Relaxed crystal structures

Ba2Pt2Sn (Fdd2), relaxed in r2SCAN:
{"group": "Fdd2", "cell": {"a": 10.827, "b": 16.69, "c": 6.205}, "sites": [["Ba", "16b", 0.0823, 0.2012, 0], ["Sn", "8a", 0, 0, 0.2659], ["Pt", "16b", 0.0867, 0.1252, 0.5014]]}

Ba2Pd2Pb (Fdd2), relaxed in r2SCAN:
{"group": "Fdd2", "cell": {"a": 11.132, "b": 16.878, "c": 6.19}, "sites": [["Ba", "16b", 0.0808, 0.201, 0], ["Pb", "8a", 0, 0, 0.2523], ["Pd", "16b", 0.0845, 0.1248, 0.5084]]}

K2Au2Sn (Fdd2), relaxed in r2SCAN:
{"group": "Fdd2", "cell": {"a": 11.563, "b": 16.513, "c": 6.511}, "sites": [["K", "16b", 0.0832, 0.2025, 0], ["Sn", "8a", 0, 0, 0.2898], ["Au", "16b", 0.0985, 0.1267, 0.4814]]}

Na2Au2Sn (Fdd2), relaxed in r2SCAN:
{"group": "Fdd2", "cell": {"a": 10.007, "b": 17.059, "c": 5.699}, "sites": [["Na", "16b", 0.0833, 0.2067, 0], ["Sn", "8a", 0, 0, 0.2441], ["Au", "16b", 0.0891, 0.1218, 0.5025]]}

Na2Au2Ge (Fdd2), relaxed in r2SCAN:
{"group": "Fdd2", "cell": {"a": 9.994, "b": 16.05, "c": 5.644}, "sites": [["Na", "16b", 0.0876, 0.2093, 0], ["Ge", "8a", 0, 0, 0.2765], ["Au", "16b", 0.0986, 0.1244, 0.4862]]}

Na2Au2Si (Fdd2), relaxed in r2SCAN:
{"group": "Fdd2", "cell": {"a": 10.107, "b": 15.378, "c": 5.774}, "sites": [["Na", "16b", 0.0864, 0.2079, 0], ["Si", "8a", 0, 0, 0.3098], ["Au", "16b", 0.1029, 0.1287, 0.4805]]}

Na2Ag2Ge (Fdd2), relaxed in r2SCAN:
{"group": "Fdd2", "cell": {"a": 9.959, "b": 16.358, "c": 5.661}, "sites": [["Na", "16b", 0.089, 0.2108, 0], ["Ge", "8a", 0, 0, 0.2683], ["Ag", "16b", 0.0991, 0.1247, 0.4815]]}

Li2Au2Si (Fdd2), relaxed in r2SCAN:
{"group": "Fdd2", "cell": {"a": 9.73, "b": 15.771, "c": 4.911}, "sites": [["Li", "16b", 0.0887, 0.2227, 0], ["Si", "8a", 0, 0, 0.2808], ["Au", "16b", 0.107, 0.1261, 0.468]]}

Na2Ag2Sn (Fdd2), relaxed in r2SCAN:
{"group": "Fdd2", "cell": {"a": 10.083, "b": 17.406, "c": 5.748}, "sites": [["Na", "16b", 0.0847, 0.2092, 0], ["Sn", "8a", 0, 0, 0.2482], ["Ag", "16b", 0.0925, 0.1232, 0.493]]}
